Relaxed point defects in AlTaO4 (Pbcn)

Each is one defect in a periodic cell, named by the atoms that it adds and removes. Nearby atoms may have rearranged, and its site needn't be the most stable one. Unless it was free, the lattice is the bulk crystal's, which may come from another functional.

One interstitial Ni atom (Al16NiO64Ta16, charge +2, atomic moments summing to 2 μB), loosely relaxed in r2SCAN:
97
Lattice="0 0 -9.5181 8.9454 0 -4.7591 0 -11.2861 0" pbc="T T T"
O 7.939 -9.184 -12.349
O 7.756 -6.295 -12.277
O 7.723 -3.532 -12.298
O 7.904 -0.633 -12.276
O 5.507 -10.65 -11.525
O 5.701 -7.749 -11.52
O 5.673 -5.003 -11.546
O 5.489 -2.11 -11.512
Ta 6.705 -9.32 -10.875
Ta 4.462 -3.748 -10.751
Al 6.719 -6.359 -10.723
Al 4.467 -0.741 -10.715
O 3.397 -10.66 -9.91
O 7.935 -10.586 -9.89
O 3.264 -7.751 -9.917
O 7.715 -7.775 -9.913
O 3.285 -4.995 -9.893
O 7.756 -5.011 -9.89
O 3.478 -2.116 -9.905
O 7.933 -2.103 -9.92
O 1.215 -6.274 -9.17
O 5.676 -6.299 -9.173
O 1.044 -0.656 -9.165
O 1.013 -9.166 -9.143
O 5.464 -9.227 -9.138
O 5.701 -3.561 -9.142
O 1.232 -3.538 -9.136
O 5.501 -0.65 -9.118
Al 0.024 -10.57 -8.356
Al 4.258 -10.55 -8.325
Ni 6.711 -10.551 -8.34
Ta 0.056 -7.51 -8.321
Ta 4.476 -7.518 -8.332
Al 6.712 -4.952 -8.34
Al 2.263 -4.903 -8.335
Ta 6.709 -2.052 -8.341
Ta 2.228 -1.916 -8.339
O 7.923 -0.65 -7.564
O 7.959 -9.226 -7.544
O 3.409 -9.143 -7.548
O 3.285 -6.286 -7.509
O 7.749 -6.299 -7.506
O 7.721 -3.56 -7.539
O 3.257 -3.528 -7.533
O 3.397 -0.643 -7.479
O 1.029 -10.631 -6.782
O 5.488 -10.586 -6.789
O 5.709 -7.775 -6.768
O 1.216 -7.746 -6.753
O 1.204 -5.004 -6.793
O 5.668 -5.01 -6.79
O 1.006 -2.119 -6.767
O 5.49 -2.103 -6.759
Ta 2.239 -9.4 -5.962
Al 2.239 -6.364 -5.961
Al 6.704 -6.359 -5.958
Ta 0.007 -3.756 -5.974
Al -0.001 -0.748 -5.972
Al 4.478 -0.746 -5.95
Ta 4.472 -3.756 -5.947
Ta 6.717 -9.319 -5.809
O 7.916 -10.649 -5.156
O 3.264 -7.745 -5.168
O 7.725 -7.748 -5.159
O 3.472 -2.119 -5.155
O 7.934 -2.11 -5.17
O 3.448 -10.631 -5.14
O 3.276 -5.005 -5.128
O 7.752 -5.004 -5.134
O 1.07 -9.143 -4.374
O 1.195 -6.285 -4.411
O 5.669 -6.295 -4.403
O 1.221 -3.528 -4.389
O 5.701 -3.531 -4.381
O 1.079 -0.643 -4.443
O 5.518 -0.633 -4.405
O 5.486 -9.184 -4.332
Al 4.453 -10.569 -3.567
Al 0.219 -10.549 -3.599
Ta 0.002 -7.519 -3.591
Ta 4.422 -7.51 -3.601
Al 2.216 -4.903 -3.587
Al 6.712 -4.911 -3.581
Ta 2.248 -1.918 -3.583
Ta 6.713 -1.897 -3.581
O 3.465 -9.165 -2.779
O 3.265 -6.274 -2.751
O 3.247 -3.538 -2.785
O 3.434 -0.656 -2.758
O 1.079 -10.66 -2.013
O 1.215 -7.751 -2.003
O 1.194 -4.995 -2.028
O 0.999 -2.116 -2.017
Ta 2.238 -9.355 -1.203
Al 2.239 -6.358 -1.202
Ta 0.016 -3.748 -1.17
Al 0.01 -0.74 -1.207

One interstitial Ni atom (Al16NiO64Ta16, charge +4), loosely relaxed in r2SCAN:
97
Lattice="0 0 -9.5181 8.9454 0 -4.7591 0 -11.2861 0" pbc="T T T"
Al 8.925 -10.58 -13.078
O 7.926 -9.143 -12.28
O 7.714 -3.533 -12.267
O 7.785 -6.363 -12.161
O 7.887 -0.626 -12.242
O 5.625 -5.014 -11.571
O 5.512 -10.66 -11.53
O 5.634 -7.79 -11.484
O 5.482 -2.118 -11.507
Ta 2.309 -9.44 -10.723
Ta 6.68 -9.433 -10.742
Al 2.256 -6.353 -10.683
Al 6.445 -6.376 -10.708
Ni 8.929 -6.365 -10.692
Ta 4.457 -3.73 -10.714
Ta 8.93 -3.479 -10.693
Al 4.494 -0.759 -10.692
Al 8.929 -0.643 -10.693
O 7.777 -5.065 -9.971
O 3.447 -10.665 -9.859
O 7.892 -10.603 -9.859
O 3.24 -7.772 -9.898
O 7.766 -7.608 -9.93
O 3.274 -4.994 -9.882
O 3.467 -2.122 -9.892
O 7.913 -2.062 -9.894
O 5.747 -3.556 -9.158
O 1.018 -9.183 -9.096
O 5.503 -9.165 -9.128
O 1.193 -6.284 -9.124
O 5.629 -6.272 -9.116
O 1.2 -3.549 -9.097
O 5.51 -0.657 -9.136
O 1.025 -0.644 -9.14
Ta 0.002 -7.647 -8.549
Ta 2.246 -1.9 -8.375
Al 4.456 -10.576 -8.313
Al 8.933 -10.579 -8.308
Ta 4.456 -7.579 -8.313
Al 2.229 -4.918 -8.329
Al 6.684 -4.918 -8.297
Ta 6.667 -1.9 -8.252
Ta 8.91 -7.646 -8.078
O 3.409 -9.165 -7.499
O 7.894 -9.182 -7.53
O 3.284 -6.272 -7.509
O 7.719 -6.284 -7.502
O 3.166 -3.556 -7.469
O 7.713 -3.548 -7.53
O 3.402 -0.658 -7.491
O 7.887 -0.644 -7.487
O 5.465 -10.666 -6.767
O 1.021 -10.603 -6.767
O 5.673 -7.772 -6.728
O 1.148 -7.608 -6.696
O 1.134 -5.066 -6.655
O 5.638 -4.994 -6.744
O 0.999 -2.062 -6.733
O 5.445 -2.123 -6.735
Ta 2.233 -9.433 -5.885
Ta 6.604 -9.441 -5.904
Al 2.467 -6.376 -5.919
Al 6.656 -6.354 -5.943
Ta 4.456 -3.73 -5.912
Ta 8.929 -3.75 -5.934
Al 4.418 -0.759 -5.934
Al 8.929 -0.735 -5.934
O 7.697 -7.749 -5.206
O 3.401 -10.66 -5.097
O 7.888 -10.621 -5.116
O 3.279 -7.789 -5.142
O 3.288 -5.014 -5.056
O 7.744 -5.023 -5.094
O 3.431 -2.118 -5.12
O 7.914 -2.115 -5.14
O 1.128 -6.363 -4.465
O 1.199 -3.533 -4.361
O 5.685 -3.515 -4.362
O 1.025 -0.626 -4.385
O 5.489 -0.634 -4.398
O 5.469 -9.187 -4.341
O 0.986 -9.143 -4.346
O 5.704 -6.304 -4.339
Al 4.456 -10.579 -3.554
Ta 4.457 -7.523 -3.554
Al 6.701 -4.862 -3.569
Ta 6.69 -1.874 -3.579
Al 2.211 -4.862 -3.539
Ta 2.223 -1.873 -3.53
O 3.445 -9.187 -2.766
O 3.209 -6.304 -2.768
O 3.227 -3.515 -2.746
O 3.424 -0.634 -2.71
O 1.024 -10.621 -1.992
O 1.168 -5.023 -2.015
O 0.999 -2.114 -1.97
O 1.215 -7.748 -1.902

One interstitial Ni atom (Al16NiO64Ta16, charge +1, atomic moments summing to 1 μB), loosely relaxed in r2SCAN:
97
Lattice="0 0 -9.5181 8.9454 0 -4.7591 0 -11.2861 0" pbc="T T T"
O 7.938 -9.183 -12.316
O 7.757 -6.29 -12.272
O 7.718 -3.531 -12.292
O 7.897 -0.632 -12.264
O 5.504 -10.647 -11.533
O 5.708 -7.76 -11.511
O 5.675 -5.006 -11.546
O 5.472 -2.118 -11.531
Ta 6.7 -9.346 -10.82
Al 6.719 -6.365 -10.72
Ta 4.472 -3.747 -10.742
Al 4.429 -0.748 -10.745
Al 8.943 -0.74 -10.718
O 3.386 -10.651 -9.925
O 7.928 -10.599 -9.851
O 7.718 -7.764 -9.908
O 3.278 -7.748 -9.915
O 3.285 -4.997 -9.892
O 7.755 -5.006 -9.89
O 3.426 -2.132 -9.937
O 7.931 -2.099 -9.916
O 1.216 -6.283 -9.169
O 5.678 -6.293 -9.168
O 1.039 -0.65 -9.151
O 5.408 -0.72 -9.189
O 1.01 -9.169 -9.141
O 5.468 -9.228 -9.118
O 1.217 -3.548 -9.137
O 5.695 -3.549 -9.144
Ta 6.687 -1.964 -8.354
Ta 2.216 -1.934 -8.351
Al 0.012 -10.562 -8.345
Al 4.261 -10.568 -8.349
Ta 0.034 -7.517 -8.339
Ta 4.482 -7.525 -8.335
Ta 8.94 -7.505 -8.346
Al 2.251 -4.911 -8.339
Al 6.71 -4.922 -8.34
Ni 6.69 -10.648 -8.234
O 3.415 -9.153 -7.556
O 8.084 -9.112 -7.493
O 3.284 -6.288 -7.512
O 7.754 -6.271 -7.506
O 3.252 -3.533 -7.539
O 7.716 -3.541 -7.537
O 3.381 -0.655 -7.492
O 7.96 -0.661 -7.512
O 1.024 -10.633 -6.775
O 5.443 -10.627 -6.762
O 5.721 -7.769 -6.774
O 1.219 -7.746 -6.757
O 1.202 -5 -6.791
O 5.669 -5.01 -6.788
O 0.999 -2.117 -6.762
O 5.48 -2.101 -6.761
Ta 2.235 -9.393 -5.969
Al 2.241 -6.364 -5.961
Al 6.714 -6.366 -5.956
Ta 0.003 -3.75 -5.969
Ta 4.48 -3.75 -5.958
Ta 6.736 -9.355 -5.91
Al 4.45 -0.752 -5.949
O 3.273 -7.744 -5.177
O 3.46 -2.123 -5.16
O 7.942 -2.113 -5.157
O 3.434 -10.632 -5.141
O 7.917 -10.648 -5.146
O 7.724 -7.75 -5.148
O 3.286 -4.998 -5.139
O 7.755 -5.004 -5.131
O 5.496 -9.179 -4.365
O 1.078 -9.137 -4.381
O 1.224 -6.274 -4.411
O 5.678 -6.29 -4.405
O 1.222 -3.531 -4.387
O 5.704 -3.534 -4.388
O 1.073 -0.64 -4.428
O 5.511 -0.645 -4.406
Al 4.47 -10.556 -3.588
Al 0.201 -10.524 -3.586
Ta 4.451 -7.531 -3.613
Al 2.237 -4.912 -3.59
Al 6.714 -4.911 -3.58
Ta 2.242 -1.921 -3.583
Ta 6.711 -1.896 -3.585
O 3.474 -9.168 -2.787
O 3.297 -6.277 -2.757
O 3.252 -3.541 -2.792
O 3.429 -0.648 -2.78
O 1.089 -10.659 -2.009
O 1.262 -7.724 -1.998
O 1.206 -4.992 -2.03
O 1.017 -2.118 -2.004
Ta 2.232 -9.334 -1.215
Al 2.26 -6.353 -1.205
Ta 0 -3.751 -1.203
Al 0.026 -0.742 -1.19

One interstitial Ni atom (Al16NiO64Ta16, charge +3, atomic moments summing to 1 μB), loosely relaxed in r2SCAN:
97
Lattice="0 0 -9.5181 8.9454 0 -4.7591 0 -11.2861 0" pbc="T T T"
O 7.945 -9.185 -12.351
O 7.756 -6.304 -12.275
O 7.723 -3.529 -12.3
O 7.895 -0.625 -12.257
O 5.504 -10.649 -11.531
O 5.687 -7.751 -11.507
O 5.671 -5.005 -11.546
O 5.484 -2.109 -11.516
Ta 6.69 -9.296 -10.919
Ta 4.447 -3.75 -10.776
Al 6.719 -6.351 -10.72
Al 8.941 -0.768 -10.726
Al 4.462 -0.744 -10.727
O 3.401 -10.66 -9.923
O 3.289 -7.763 -9.906
O 7.714 -7.781 -9.916
O 3.289 -4.996 -9.895
O 7.753 -5.013 -9.887
O 3.477 -2.117 -9.908
O 7.931 -2.104 -9.917
O 7.867 -10.565 -9.805
O 1.228 -6.272 -9.17
O 5.676 -6.317 -9.169
O 1.045 -0.652 -9.154
O 5.526 -9.302 -9.112
O 1.019 -9.163 -9.133
O 5.693 -3.573 -9.145
O 1.231 -3.532 -9.14
O 5.493 -0.661 -9.115
Ta 6.682 -2.1 -8.362
Al 0.031 -10.574 -8.346
Al 4.247 -10.568 -8.343
Ni 6.715 -10.569 -8.327
Ta 0.081 -7.496 -8.31
Ta 4.469 -7.508 -8.302
Al 6.71 -4.971 -8.338
Al 2.269 -4.893 -8.339
Ta 2.231 -1.923 -8.335
O 3.422 -9.154 -7.554
O 7.88 -0.595 -7.59
O 7.968 -9.226 -7.529
O 3.291 -6.281 -7.505
O 7.749 -6.303 -7.502
O 7.713 -3.559 -7.541
O 3.26 -3.528 -7.529
O 3.401 -0.639 -7.474
O 5.56 -10.578 -6.865
O 1.001 -10.628 -6.751
O 5.716 -7.779 -6.761
O 1.227 -7.749 -6.75
O 1.205 -5.013 -6.8
O 5.665 -5.014 -6.791
O 1.005 -2.125 -6.765
O 5.489 -2.106 -6.761
Ta 2.243 -9.407 -5.963
Al 2.237 -6.358 -5.956
Al 6.706 -6.343 -5.953
Ta 0.006 -3.767 -5.982
Al 4.48 -0.77 -5.952
Ta 4.471 -3.764 -5.939
Ta 6.757 -9.282 -5.773
O 3.481 -10.628 -5.171
O 3.264 -7.748 -5.176
O 7.739 -7.737 -5.158
O 3.466 -2.123 -5.157
O 7.93 -2.098 -5.172
O 7.921 -10.646 -5.147
O 3.272 -5.01 -5.123
O 7.752 -4.998 -5.131
O 1.077 -9.141 -4.378
O 1.191 -6.283 -4.413
O 5.671 -6.303 -4.399
O 1.213 -3.526 -4.395
O 5.697 -3.531 -4.379
O 1.068 -0.626 -4.445
O 5.528 -0.629 -4.422
O 5.493 -9.184 -4.335
Al 4.455 -10.573 -3.578
Al 0.237 -10.533 -3.582
Ta -0.001 -7.512 -3.596
Ta 4.403 -7.501 -3.613
Al 2.202 -4.898 -3.587
Al 6.712 -4.911 -3.579
Ta 2.237 -1.913 -3.594
Ta 6.712 -1.897 -3.582
O 3.467 -9.164 -2.79
O 3.263 -6.269 -2.752
O 3.233 -3.532 -2.79
O 3.43 -0.653 -2.773
O 1.08 -10.662 -2.001
O 1.219 -7.751 -2.004
O 1.189 -4.992 -2.025
O 0.967 -2.098 -2.035
Ta 2.238 -9.344 -1.204
Al 2.245 -6.356 -1.202
Ta 0.016 -3.745 -1.168
Al 0.005 -0.731 -1.197

One interstitial Ni atom (Al32NiO128Ta32), relaxed in r2SCAN:
193
Lattice="-8.9454 0 -9.5181 -8.9454 0 9.5181 -8.9454 11.2861 0" pbc="T T T"
Al -8.937 0.731 -8.332
Ta -15.654 9.389 -8.328
O -9.94 2.109 -7.529
O -14.62 5.001 -7.501
O -14.646 7.758 -7.522
O -18.919 10.641 -7.509
O -7.89 0.645 -6.782
O -12.229 6.294 -6.781
O -16.876 9.168 -6.756
O -12.182 3.527 -6.737
Ta -11.154 1.873 -5.965
Al -15.694 4.925 -5.965
Al -11.194 4.931 -5.953
Al -17.873 10.543 -5.959
Ta -17.898 7.544 -5.943
Ta -13.424 7.54 -5.94
O -14.7 3.563 -5.168
O -10.156 3.585 -5.159
O -9.942 0.615 -5.135
O -5.509 0.65 -5.124
O -14.633 6.293 -5.128
O -10.15 6.302 -5.127
O -18.901 9.175 -5.149
O -14.425 9.173 -5.145
O -12.638 2.052 -4.497
O -7.92 2.131 -4.378
O -16.719 5.011 -4.398
O -12.259 5.032 -4.404
O -16.671 7.76 -4.372
O -12.196 7.761 -4.37
O -21.342 10.646 -4.384
O -16.817 10.623 -4.412
Al -13.503 0.691 -3.552
Al -8.861 0.691 -3.586
Al -4.466 0.735 -3.569
Ni -11.178 2.707 -3.574
Ta -13.505 3.766 -3.615
Al -15.674 6.383 -3.571
Al -11.182 6.38 -3.569
Ta -20.127 9.402 -3.569
Ta -15.634 9.378 -3.552
Ta -11.182 9.391 -3.569
Ta -8.858 3.766 -3.522
O -14.444 2.131 -2.761
O -5.477 2.113 -2.763
O -19.12 7.763 -2.767
O -14.643 7.752 -2.767
O -10.168 7.761 -2.768
O -18.912 10.646 -2.754
O -19.091 5.003 -2.744
O -14.642 5.025 -2.738
O -10.104 5.033 -2.734
O -23.437 10.623 -2.727
O -14.442 10.639 -2.745
O -9.726 2.052 -2.639
O -12.421 0.615 -2.003
O -7.841 0.605 -2.009
O -3.428 0.647 -2.012
O -16.674 3.537 -1.992
O -12.205 3.583 -1.981
O -7.662 3.562 -1.97
O -16.706 6.294 -2.013
O -12.214 6.301 -2.012
O -7.73 6.292 -2.011
O -21.353 9.176 -1.99
O -16.877 9.17 -1.99
O -12.404 9.175 -1.991
Ta -15.668 1.901 -1.176
Ta -11.209 1.872 -1.175
Ta -6.687 1.889 -1.174
Al -20.127 4.911 -1.188
Al -15.667 4.919 -1.186
Al -11.169 4.93 -1.185
Al -6.669 4.925 -1.174
Ta -22.356 7.544 -1.195
Ta -17.899 7.545 -1.185
Ta -13.414 7.543 -1.182
Ta -8.939 7.539 -1.198
Al -22.381 10.543 -1.179
Al -17.886 10.551 -1.188
Al -13.408 10.553 -1.187
O -14.474 0.645 -0.357
O -9.99 0.615 -0.363
O -5.495 0.644 -0.354
O -1.036 0.645 -0.365
O -19.113 3.535 -0.383
O -14.647 3.541 -0.389
O -10.181 3.528 -0.4
O -5.676 3.53 -0.371
O -19.091 6.288 -0.364
O -14.618 6.292 -0.364
O -10.134 6.294 -0.357
O -5.657 6.295 -0.355
O -23.378 9.167 -0.382
O -18.905 9.174 -0.388
O -14.427 9.177 -0.391
O -9.952 9.172 -0.386
O -16.879 2.117 0.392
O -12.423 2.109 0.389
O -7.94 2.108 0.375
O -3.45 2.112 0.4
O -21.166 4.997 0.369
O -16.697 5.004 0.368
O -12.22 5.007 0.365
O -7.742 5.001 0.363
O -21.138 7.757 0.387
O -16.667 7.757 0.39
O -12.191 7.756 0.39
O -7.718 7.757 0.384
O -25.792 10.641 0.361
O -21.334 10.641 0.37
O -16.852 10.639 0.37
O -12.369 10.639 0.362
Al -13.426 0.731 1.193
Al -8.96 0.729 1.181
Al -4.457 0.729 1.199
Ta -8.954 3.748 1.17
Ta -4.464 3.748 1.21
Ta -17.892 3.755 1.196
Ta -13.417 3.755 1.183
Al -20.131 6.38 1.187
Al -15.655 6.381 1.19
Al -11.178 6.38 1.193
Al -6.709 6.382 1.19
Ta -20.133 9.392 1.19
Ta -15.654 9.391 1.19
Ta -11.176 9.392 1.19
O -14.429 2.116 1.987
O -9.968 2.111 1.979
O -5.477 2.107 2.005
O -19.088 5.008 2.015
O -14.612 5.004 2.011
O -10.142 4.998 2.011
O -19.118 7.756 1.989
O -14.642 7.757 1.99
O -10.17 7.758 1.993
O -23.406 10.641 2.019
O -18.939 10.638 2.018
O -14.456 10.638 2.01
O -12.382 0.645 2.744
O -7.923 0.645 2.734
O -3.428 0.615 2.743
O -16.691 6.292 2.743
O -12.218 6.288 2.743
O -7.76 6.295 2.735
O -16.661 3.54 2.768
O -12.196 3.535 2.763
O -7.741 3.53 2.751
O -21.356 9.172 2.765
O -16.881 9.178 2.77
O -12.404 9.174 2.767
Ta -15.641 1.901 3.555
Ta -11.182 1.9 3.561
Ta -6.73 1.889 3.553
Al -15.642 4.919 3.565
Al -11.182 4.91 3.567
Ta -17.894 7.543 3.562
Ta -13.41 7.545 3.565
Al -22.362 10.552 3.57
Al -17.9 10.552 3.567
Al -13.423 10.551 3.567
O -9.991 0.647 4.392
O -5.576 0.604 4.388
O -14.634 3.537 4.371
O -10.174 3.532 4.368
O -14.602 6.295 4.392
O -10.145 6.29 4.392
O -18.904 9.174 4.371
O -14.431 9.169 4.37
O -12.403 2.113 5.145
O -7.941 2.114 5.143
O -16.666 5.024 5.118
O -12.218 5.003 5.123
O -16.665 7.752 5.147
O -12.189 7.763 5.147
O -21.321 10.644 5.123
O -16.866 10.639 5.125
Al -8.952 0.735 5.948
Ta -13.408 3.746 5.946
Al -11.182 6.382 5.949
Ta -15.675 9.378 5.931
Ta -8.956 3.747 5.952
Al -15.634 6.383 5.951
O -9.961 2.112 6.752
O -14.588 5.011 6.778
O -14.638 7.761 6.751
O -18.932 10.644 6.775
O -7.909 0.651 7.503
O -12.188 3.532 7.529
O -12.218 6.29 7.505
O -16.883 9.174 7.524
Ta -11.182 1.9 8.336
Al -17.891 10.552 8.327
